Relaxed surfaces of Pd4V7Ru5 (P4mm)

Miller indices refer to the conventional cell with roughly a = 4.0 Å, c = 13.7 Å. A slab's termination, or an adsorbate's site, needn't be the most stable one. Unless it was free, the lattice is the bulk crystal's, which may come from another functional.

A (001) slab (4 Pd, 5 Ru and 7 V atoms, net moment 0.4 μB), relaxed in r2SCAN with the first 5 atoms held:
16
Lattice="4.2097 0 0 0 4.2097 0 0 0 25.2332" pbc="T T F"
Ru 0 0 10.391
V 2.105 0 11.915
V 0 2.105 11.915
Ru 2.105 2.105 13.125
V 0 0 13.376
Pd 0 0 7.227
Pd 2.105 2.105 7.238
V 2.105 0 8.821
V 0 2.105 8.821
Ru 2.105 2.105 10.316
Ru 2.105 0 14.969
Ru 0 2.105 14.969
V 0 0 16.417
V 2.105 2.105 16.355
Pd 2.105 0 17.99
Pd 0 2.105 17.99
